Relaxed structures from a DFT study of the intrinsic stacking fault on (111) in InP (F-43m)

They can include metastable forms and reference structures, such as a clean host or a free molecule. Learned potentials proposed many of the starting structures, and made any amorphous part.

The alloy (72 In and 72 P atoms), relaxed in r2SCAN:
144
Lattice="12.5306 -7.2346 0 0 14.4691 0 -2.0884 1.2058 20.4763" pbc="T T T"
In 8.354 -4.823 0.442
In 2.089 -1.206 0.442
In 6.266 -1.206 0.442
In 10.443 -1.206 0.442
In 0 2.412 0.442
In 4.177 2.412 0.442
In 8.354 2.412 0.442
In 2.089 6.029 0.442
In 6.266 6.029 0.442
In 10.443 6.029 0.442
In 0 9.646 0.442
In 4.177 9.646 0.442
P 8.353 -4.823 3.007
P 2.088 -1.206 3.007
P 6.265 -1.206 3.007
P 10.442 -1.206 3.007
P 0 2.412 3.007
P 4.177 2.412 3.007
P 8.353 2.412 3.007
P 2.088 6.029 3.007
P 6.265 6.029 3.007
P 10.442 6.029 3.007
P 0 9.646 3.007
P 4.177 9.646 3.007
In 6.265 -3.617 3.857
In 10.442 -3.617 3.857
In -0.001 0 3.857
In 4.176 0 3.857
In 8.353 0 3.857
In 2.088 3.617 3.857
In 6.265 3.617 3.857
In 10.442 3.617 3.857
In -0.001 7.235 3.857
In 4.176 7.235 3.857
In 8.353 7.235 3.857
In 2.088 10.852 3.857
P 6.265 -3.617 6.415
P 10.442 -3.617 6.415
P 0 0 6.415
P 4.176 0 6.415
P 8.353 0 6.415
P 2.088 3.618 6.415
P 6.265 3.618 6.415
P 10.442 3.618 6.415
P 0 7.235 6.415
P 4.176 7.235 6.415
P 8.353 7.235 6.415
P 2.088 10.852 6.415
In 10.442 -6.029 7.267
In 4.177 -2.411 7.267
In 8.353 -2.411 7.267
In 2.088 1.206 7.267
In 6.265 1.206 7.267
In 10.442 1.206 7.267
In 0 4.823 7.267
In 4.177 4.823 7.267
In 8.353 4.823 7.267
In 2.088 8.44 7.267
In 6.265 8.44 7.267
In 0 12.058 7.267
P 10.444 -6.03 9.825
P 4.178 -2.412 9.825
P 8.355 -2.412 9.825
P 2.09 1.205 9.825
P 6.267 1.205 9.825
P 10.444 1.205 9.825
P 0.002 4.822 9.825
P 4.178 4.822 9.825
P 8.355 4.822 9.825
P 2.09 8.439 9.825
P 6.267 8.439 9.825
P 0.002 12.057 9.825
In 8.355 -4.824 10.676
In 2.09 -1.207 10.676
In 6.266 -1.207 10.676
In 10.443 -1.207 10.676
In 0.001 2.411 10.676
In 4.178 2.411 10.676
In 8.355 2.411 10.676
In 2.09 6.028 10.676
In 6.266 6.028 10.676
In 10.443 6.028 10.676
In 0.001 9.645 10.676
In 4.178 9.645 10.676
P 8.352 -4.822 13.234
P 2.087 -1.205 13.234
P 6.264 -1.205 13.234
P 10.441 -1.205 13.234
P -0.001 2.412 13.234
P 4.175 2.412 13.234
P 8.352 2.412 13.234
P 2.087 6.03 13.234
P 6.264 6.03 13.234
P 10.441 6.03 13.234
P -0.001 9.647 13.234
P 4.175 9.647 13.234
In 6.264 -3.617 14.085
In 10.441 -3.617 14.085
In -0.001 0.001 14.085
In 4.176 0.001 14.085
In 8.352 0.001 14.085
In 2.087 3.618 14.085
In 6.264 3.618 14.085
In 10.441 3.618 14.085
In -0.001 7.235 14.085
In 4.176 7.235 14.085
In 8.352 7.235 14.085
In 2.087 10.852 14.085
P 6.266 -3.618 16.643
P 10.443 -3.618 16.643
P 0.001 0 16.643
P 4.177 0 16.643
P 8.354 0 16.643
P 2.089 3.617 16.643
P 6.266 3.617 16.643
P 10.443 3.617 16.643
P 0.001 7.234 16.643
P 4.177 7.234 16.643
P 8.354 7.234 16.643
P 2.089 10.852 16.643
In 10.443 -6.029 17.499
In 4.177 -2.412 17.499
In 8.354 -2.412 17.499
In 2.089 1.205 17.499
In 6.266 1.205 17.499
In 10.443 1.205 17.499
In 0 4.823 17.499
In 4.177 4.823 17.499
In 8.354 4.823 17.499
In 2.089 8.44 17.499
In 6.266 8.44 17.499
In 0 12.057 17.499
P 10.442 -6.029 20.063
P 4.177 -2.412 20.063
P 8.354 -2.412 20.063
P 2.089 1.206 20.063
P 6.266 1.206 20.063
P 10.442 1.206 20.063
P 0 4.823 20.063
P 4.177 4.823 20.063
P 8.354 4.823 20.063
P 2.089 8.44 20.063
P 6.266 8.44 20.063
P 0 12.057 20.063
